Relaxed surfaces of IrBiSe (P213)

Miller indices refer to the conventional cell with roughly a = 6.3 Å. A slab's termination, or an adsorbate's site, needn't be the most stable one. Unless it was free, the lattice is the bulk crystal's, which may come from another functional.

A (210) slab (16 Bi, 16 Ir and 16 Se atoms), relaxed in r2SCAN:
48
Lattice="6.3447 0 0 0 14.1873 0 0 0 25.7353" pbc="T T F"
Bi 4.316 1.623 7.947
Se 1.429 0.451 8.136
Se 3.776 12.336 8.072
Bi 6.307 5.014 8.251
Se 5.376 8.926 8.328
Ir 3.208 10.039 8.633
Bi 2.282 7.475 8.719
Ir 5.753 13.59 8.724
Bi 0.694 11.067 8.985
Se 2.329 3.748 9.054
Ir 0.236 2.252 9.217
Ir 3.176 14.036 9.846
Ir 6.202 7.128 9.979
Se 3.831 6.698 10.921
Bi 3.966 10.242 11.123
Se 5.458 3.231 11.189
Bi 5.443 13.817 11.323
Ir 3.156 4.26 11.357
Ir 0.054 11.3 11.597
Bi 2.273 1.738 11.699
Se 2.357 12.404 11.732
Bi 0.746 5.364 11.812
Se 0.683 8.81 11.758
Ir 3.018 8.352 12.755
Ir 6.191 1.579 12.98
Bi 3.919 4.567 13.924
Se 3.855 1.121 13.977
Bi 5.445 8.193 14.036
Se 5.53 11.714 14.004
Ir 3.227 12.818 14.138
Ir 6.328 5.671 14.378
Bi 2.27 10.302 14.412
Se 2.286 6.7 14.546
Bi 0.793 13.876 14.612
Se 0.658 3.233 14.815
Ir 3.029 2.803 15.756
Ir 0.004 10.083 15.889
Ir 3.409 7.679 16.519
Se 5.502 6.183 16.681
Bi 3.866 13.052 16.75
Bi 5.454 2.456 17.017
Ir 2.58 10.528 17.012
Ir 0.035 14.079 17.102
Se 2.204 1.005 17.407
Bi 3.135 4.917 17.484
Se 4.601 9.48 17.599
Se 0.603 11.782 17.663
Bi 1.144 8.308 17.788

A (210) slab (16 Bi, 16 Ir and 16 Se atoms), relaxed in r2SCAN with the first 20 atoms held:
48
Lattice="6.3447 0 0 0 14.1873 0 0 0 24.8185" pbc="T T F"
Ir 6.261 1.531 10.142
Se 3.939 1.076 11.133
Bi 3.995 4.571 11.155
Bi 5.522 8.144 11.209
Se 5.578 11.74 11.181
Ir 3.256 12.806 11.412
Ir 0.083 5.638 11.635
Bi 2.349 10.299 11.838
Se 0.767 3.18 11.914
Se 2.406 6.704 11.866
Bi 0.823 13.873 11.892
Ir 3.089 2.726 12.905
Ir 6.261 10.043 12.979
Bi 5.522 2.469 14.046
Se 5.578 6.065 14.018
Se 3.939 9.588 13.971
Bi 3.995 13.083 13.993
Ir 3.256 7.131 14.249
Ir 0.083 14.15 14.473
Bi 2.349 4.624 14.675
Ir 3.145 13.94 7.605
Bi 4.379 10.158 8.032
Se 3.651 6.636 8.109
Bi 5.766 13.867 8.167
Se 5.43 3.246 8.373
Se 1.246 9.152 8.512
Ir 3.235 4.324 8.649
Ir 5.716 7.723 8.659
Bi 2.311 1.813 8.998
Bi 0.72 5.376 9.014
Ir 0.238 11.358 9.064
Se 2.566 12.304 9.107
Ir 3.195 8.411 9.898
Se 2.368 0.999 14.637
Bi 0.834 8.177 14.644
Se 0.682 11.691 14.828
Ir 6.298 4.376 15.846
Ir 3.024 11.287 15.766
Ir 3.334 1.43 16.738
Se 4.026 3.872 16.811
Se 5.779 0.378 16.871
Bi 3.753 7.385 16.916
Bi 5.414 10.961 17.037
Ir 0.102 8.371 17.13
Se 0.399 6.082 17.541
Se 2.171 9.656 17.469
Bi 1.01 2.558 17.604
Bi 2.584 13.223 17.598

A (100) slab (8 Bi, 8 Ir and 8 Se atoms), relaxed in r2SCAN:
24
Lattice="6.3447 0 0 0 6.3447 0 0 0 25.6232" pbc="T T F"
Bi 2.247 2.203 7.178
Se 0.764 5.45 7.383
Ir 6.294 3.252 8.112
Ir 2.932 6.237 8.383
Se 3.907 3.9 8.713
Bi 5.456 0.804 8.819
Bi 0.838 4.066 10.436
Se 2.374 0.859 10.473
Ir 3.249 3.119 11.125
Ir 0.052 0.15 11.294
Se 5.566 2.455 11.98
Bi 3.975 5.574 12.031
Bi 2.369 2.401 13.592
Se 0.779 5.627 13.643
Ir 6.292 3.322 14.33
Ir 3.096 6.291 14.498
Bi 5.507 0.893 15.187
Se 3.971 4.031 15.15
Bi 0.889 3.977 16.805
Se 2.438 0.727 16.91
Ir 3.413 3.065 17.24
Ir 0.05 0.079 17.511
Se 5.58 2.278 18.24
Bi 4.098 5.375 18.446

A (110) slab (12 Bi, 12 Ir and 12 Se atoms), relaxed in r2SCAN:
36
Lattice="6.3447 0 0 0 8.9728 0 0 0 27.9939" pbc="T T F"
Se 3.356 8.958 7.388
Bi 0.653 7.96 8.199
Ir 3.397 6.834 8.434
Se 5.45 5.575 8.453
Ir 3.084 1.989 8.623
Bi 5.736 2.237 9.237
Bi 2.366 4.477 9.416
Ir 6.265 4.604 10.595
Ir 0.187 0.022 10.7
Se 2.455 1.096 10.708
Bi 4.097 7.86 10.739
Se 3.96 4.459 11.703
Se 0.818 6.735 11.762
Ir 3.29 2.25 12.777
Bi 0.852 3.422 12.838
Se 5.626 1.176 12.856
Ir 3.117 6.591 12.885
Bi 5.567 6.731 14.009
Bi 2.394 8.972 13.984
Ir 6.29 0.139 15.109
Se 2.454 5.553 15.138
Bi 4.025 3.307 15.156
Ir 0.118 4.48 15.217
Se 3.99 8.968 16.232
Se 0.788 2.271 16.291
Se 5.627 5.634 17.286
Ir 3.36 6.707 17.294
Bi 0.925 7.842 17.255
Ir 3.093 2.126 17.398
Bi 5.538 2.253 18.578
Bi 2.564 4.493 18.757
Ir 6.256 4.74 19.371
Se 2.278 1.155 19.541
Ir 0.225 8.868 19.56
Bi 3.825 7.743 19.795
Se 0.183 6.745 20.606

A (211) slab (16 Bi, 16 Ir and 16 Se atoms), relaxed in r2SCAN with the first 21 atoms held:
48
Lattice="8.9728 0 0 0 10.9894 0 0 0 25.376" pbc="T T F"
Ir 4.486 10.941 10.579
Bi 1.164 5.97 11.115
Se 3.327 8.715 11.112
Bi 0 2.307 11.69
Ir 2.361 3.615 11.67
Ir 6.73 3.807 11.738
Se 4.486 5.052 11.695
Bi 6.73 7.732 11.738
Se 6.73 10.486 11.738
Se 3.402 1.389 12.408
Bi 1.079 9.633 12.41
Ir 4.369 7.278 12.966
Ir 0 7.278 13.17
Bi 5.65 2.307 13.706
Se 7.814 5.052 13.703
Ir 2.243 0.144 14.329
Se 0 1.389 14.286
Bi 2.243 4.069 14.329
Se 2.243 6.823 14.329
Bi 4.486 9.633 14.28
Ir 6.847 10.941 14.261
Bi 0.423 6.192 7.484
Ir 8.956 3.646 8.429
Se 7.904 1.378 8.535
Bi 5.14 9.181 8.516
Bi 2.272 0.389 9.029
Bi 4.46 6.042 8.952
Ir 6.999 7.255 9.101
Se 0.009 8.793 9.085
Se 2.2 3.224 9.186
Ir 2.184 7.517 9.198
Bi 5.551 2.298 9.707
Se 7.818 5.077 9.937
Ir 8.884 10.928 10.384
Se 8.012 8.719 14.921
Bi 5.485 6.039 15.056
Ir 8.706 3.72 15.459
Ir 4.5 3.654 15.867
Se 3.186 1.496 16.395
Bi 1.256 9.645 16.511
Ir 3.018 7.465 16.576
Ir 6.645 7.793 16.67
Ir 3.978 10.162 16.746
Se 6.688 3.11 16.822
Bi 6.562 0.138 16.947
Bi 8.562 5.946 17.12
Se 3.047 5.124 17.267
Se 4.685 8.272 18.128
